Relaxed structures: F-43m AlSb(110) on Pnma GdGaO3(100)

3 cells of AlSb(110) on 2 of GdGaO3(100), with [1-1-2] along [010]; the film is strained by +0.4% and −1.0% in the plane and +0.3% along its normal. The learned potential PET-MAD placed the film on the substrate, for up to three pairs of terminations. DFT then relaxed up to 6 Å on each side of the interface, with the rest of the substrate held and the rest of the film rigid, and the same atoms of each slab alone.

The interface (33 Al, 28 Ga, 28 Gd, 84 O and 33 Sb atoms), relaxed in r2SCAN+rVV10:
206
Lattice="0 7.5784 0 -10.5705 0 0 0 0 56" pbc="T T F"
O -7.02 0.148 6.822
O -1.735 0.148 6.822
O -7.021 3.644 6.82
O -1.736 3.644 6.82
O -10.012 1.896 7.433
O -4.726 1.896 7.433
Gd -7.769 5.686 7.451
Gd -2.484 5.686 7.451
Ga -5.401 0.13 7.787
Ga -0.116 0.13 7.787
Ga -5.403 3.662 7.785
Ga -0.117 3.662 7.785
O -5.602 5.684 7.784
O -0.316 5.684 7.784
Gd -7.876 1.897 7.91
Gd -2.591 1.897 7.91
O -9.004 4.185 8.752
O -3.719 4.185 8.752
O -9.005 7.183 8.752
O -3.719 7.183 8.752
O -6.291 0.395 9.455
O -1.006 0.395 9.455
O -6.295 3.39 9.452
O -1.009 3.39 9.452
Gd -10.424 5.684 10.068
Gd -5.139 5.684 10.068
O -8.491 1.895 10.223
O -3.206 1.895 10.223
Ga -7.94 0.022 10.421
Ga -2.655 0.022 10.421
Ga -7.94 3.769 10.422
Ga -2.655 3.769 10.422
O -7.388 5.684 10.55
O -2.103 5.684 10.55
Gd -5.368 1.895 10.835
Gd -0.083 1.895 10.835
O -9.503 4.203 11.556
O -4.218 4.203 11.556
O -9.502 7.164 11.557
O -4.216 7.164 11.557
O -6.88 0.392 12.094
O -1.595 0.392 12.094
O -6.88 3.397 12.094
O -1.595 3.397 12.094
Gd -8.016 5.684 12.851
Gd -2.731 5.684 12.851
O -10.043 1.895 13.033
O -4.758 1.895 13.033
Ga -5.285 0 13.199
Ga 0 0 13.199
Ga -5.285 3.789 13.199
Ga 0 3.789 13.199
O -5.813 5.684 13.365
O -0.527 5.684 13.365
Gd -7.84 1.895 13.547
Gd -2.554 1.895 13.547
O -8.975 4.181 14.304
O -3.69 4.181 14.304
O -8.975 7.186 14.304
O -3.69 7.186 14.304
O -6.333 0.392 14.858
O -1.048 0.392 14.858
O -6.333 3.397 14.858
O -1.048 3.397 14.858
Gd -10.482 5.684 15.615
Gd -5.197 5.684 15.615
O -8.455 1.895 15.797
O -3.17 1.895 15.797
Ga -7.928 0 15.963
Ga -2.643 0 15.963
Ga -7.928 3.789 15.963
Ga -2.643 3.789 15.963
O -7.4 5.684 16.129
O -2.115 5.684 16.129
Gd -5.374 1.895 16.311
Gd -0.088 1.895 16.311
O -9.523 4.181 17.068
O -4.238 4.181 17.068
O -9.523 7.186 17.068
O -4.238 7.186 17.068
O -6.88 0.392 17.622
O -1.595 0.392 17.622
O -6.88 3.397 17.622
O -1.595 3.397 17.622
Gd -8.016 5.684 18.379
Gd -2.731 5.684 18.379
O -10.043 1.895 18.561
O -4.758 1.895 18.561
Ga -5.285 0 18.727
Ga 0 0 18.727
Ga -5.285 3.789 18.727
Ga 0 3.789 18.727
O -5.813 5.684 18.893
O -0.527 5.684 18.893
Gd -7.84 1.895 19.075
Gd -2.554 1.895 19.075
O -8.975 4.181 19.832
O -3.69 4.181 19.832
O -8.975 7.186 19.832
O -3.69 7.186 19.832
O -6.342 0.408 20.39
O -1.035 0.391 20.402
O -6.342 3.399 20.37
O -1.032 3.401 20.406
Gd -10.47 5.69 21.12
Gd -5.214 5.66 21.183
O -8.476 1.911 21.326
O -3.115 1.873 21.381
Ga -7.936 0.014 21.455
Ga -7.917 3.786 21.514
Ga -2.64 3.793 21.451
Ga -2.617 7.559 21.479
O -7.433 5.693 21.633
O -2.109 5.687 21.651
Gd -5.384 1.916 21.859
Gd -0.098 1.901 21.91
O -4.245 4.045 22.486
O -9.55 7.243 22.502
O -4.182 7.229 22.568
O -9.462 4.308 22.686
O -6.902 3.328 23.115
O -6.926 0.306 23.18
O -1.49 0.48 23.241
O -1.568 3.422 23.191
Gd -2.821 5.553 23.893
Gd -7.931 5.79 23.902
O -5.724 5.663 24.068
O -5.013 1.767 24.176
O -9.999 2.106 24.209
Ga -0.001 3.933 24.215
Ga -10.517 7.433 24.159
Ga -5.205 7.445 24.229
Ga -5.362 3.811 24.368
O -0.653 5.698 24.403
Gd -2.825 1.972 24.453
Gd -7.814 1.754 24.675
O -3.667 3.959 25.127
O -8.987 7.374 25.167
O -3.515 7.225 25.271
O -6.688 3.523 25.705
Sb -9.635 4.264 26.956
Sb -6.311 7.036 27.036
Al -3.679 7.125 27.047
Al -6.963 4.402 27.18
Sb -2.413 1.812 27.45
Al -10.459 1.915 27.741
Sb -2.638 5.669 29.128
Al -10.569 5.505 29.188
Sb -6.081 3.113 29.334
Al -6.86 0.567 29.356
Al -3.433 3.176 29.422
Sb -9.477 0.342 29.511
Sb -9.644 4.316 31.428
Al -3.378 6.838 31.436
Al -10.499 1.79 31.522
Sb -2.573 1.807 31.52
Al -6.973 4.346 31.501
Sb -6.027 6.845 31.513
Sb -9.609 0.536 33.668
Al -6.951 0.536 33.668
Sb -6.085 3.062 33.668
Al -3.428 3.062 33.668
Al -10.475 5.588 33.668
Sb -2.562 5.588 33.668
Al -10.475 1.799 35.853
Sb -2.562 1.799 35.854
Sb -9.609 4.325 35.854
Al -6.951 4.325 35.853
Sb -6.085 6.851 35.854
Al -3.428 6.852 35.853
Sb -9.609 0.536 38.039
Al -6.951 0.536 38.039
Sb -6.085 3.062 38.039
Al -3.428 3.062 38.039
Al -10.475 5.588 38.039
Sb -2.562 5.588 38.039
Al -10.475 1.799 40.224
Sb -2.562 1.799 40.225
Sb -9.609 4.325 40.225
Al -6.951 4.325 40.224
Sb -6.085 6.851 40.225
Al -3.428 6.852 40.224
Sb -9.609 0.536 42.41
Al -6.951 0.536 42.41
Sb -6.085 3.062 42.41
Al -3.428 3.062 42.41
Al -10.475 5.588 42.41
Sb -2.562 5.588 42.41
Al -10.486 1.818 44.571
Sb -2.581 1.825 44.619
Al -6.963 4.344 44.571
Sb -9.628 4.351 44.619
Sb -6.104 6.878 44.619
Al -3.439 6.871 44.571
Sb -9.603 0.526 46.736
Sb -6.079 3.052 46.736
Sb -2.556 5.578 46.736
Al -6.939 0.519 46.876
Al -3.415 3.045 46.876
Al -10.462 5.571 46.876
Al -0.186 2.203 48.4
Al -7.233 4.729 48.4
Al -3.709 7.255 48.4
Sb -2.679 1.963 49.21
Sb -9.726 4.489 49.21
Sb -6.202 7.015 49.21

The strained slab of F-43m AlSb(110) alone (33 Al and 33 Sb atoms), relaxed in r2SCAN+rVV10:
66
Lattice="0 7.5784 0 -10.5705 0 0 0 0 35.84" pbc="T T F"
Sb -2.687 1.959 6.753
Sb -9.733 4.487 6.753
Sb -6.21 7.013 6.754
Al -0.198 2.204 7.566
Al -7.245 4.73 7.566
Al -3.722 7.254 7.566
Al -6.933 0.528 9.086
Al -3.409 3.053 9.086
Al -10.455 5.579 9.086
Sb -9.597 0.532 9.225
Sb -6.072 3.058 9.224
Sb -2.548 5.584 9.225
Sb -2.574 1.83 11.341
Sb -9.621 4.357 11.342
Sb -6.098 6.883 11.341
Al -10.484 1.829 11.388
Al -6.961 4.355 11.388
Al -3.438 6.881 11.388
Sb -9.608 0.545 13.546
Al -6.951 0.545 13.545
Sb -6.085 3.071 13.546
Al -3.427 3.071 13.545
Al -10.474 5.597 13.545
Sb -2.561 5.597 13.546
Al -10.474 1.808 15.731
Sb -2.561 1.808 15.731
Sb -9.608 4.334 15.731
Al -6.951 4.334 15.731
Sb -6.085 6.86 15.731
Al -3.427 6.86 15.731
Sb -9.608 0.545 17.917
Al -6.951 0.545 17.916
Sb -6.085 3.071 17.917
Al -3.427 3.071 17.916
Al -10.474 5.597 17.916
Sb -2.561 5.597 17.917
Al -10.474 1.808 20.102
Sb -2.561 1.808 20.102
Sb -9.608 4.334 20.102
Al -6.951 4.334 20.102
Sb -6.085 6.86 20.102
Al -3.427 6.86 20.102
Sb -9.608 0.545 22.288
Al -6.951 0.545 22.287
Sb -6.085 3.071 22.288
Al -3.427 3.071 22.287
Al -10.474 5.597 22.287
Sb -2.561 5.597 22.288
Al -10.486 1.827 24.448
Al -6.962 4.353 24.448
Al -3.439 6.879 24.448
Sb -2.58 1.834 24.497
Sb -9.627 4.36 24.497
Sb -6.104 6.886 24.497
Sb -9.602 0.534 26.613
Sb -6.079 3.061 26.613
Sb -2.555 5.587 26.613
Al -6.938 0.528 26.754
Al -3.414 3.054 26.754
Al -10.461 5.58 26.754
Al -0.185 2.212 28.277
Al -7.232 4.738 28.277
Al -3.709 7.264 28.277
Sb -2.678 1.972 29.087
Sb -9.725 4.498 29.087
Sb -6.202 7.024 29.087
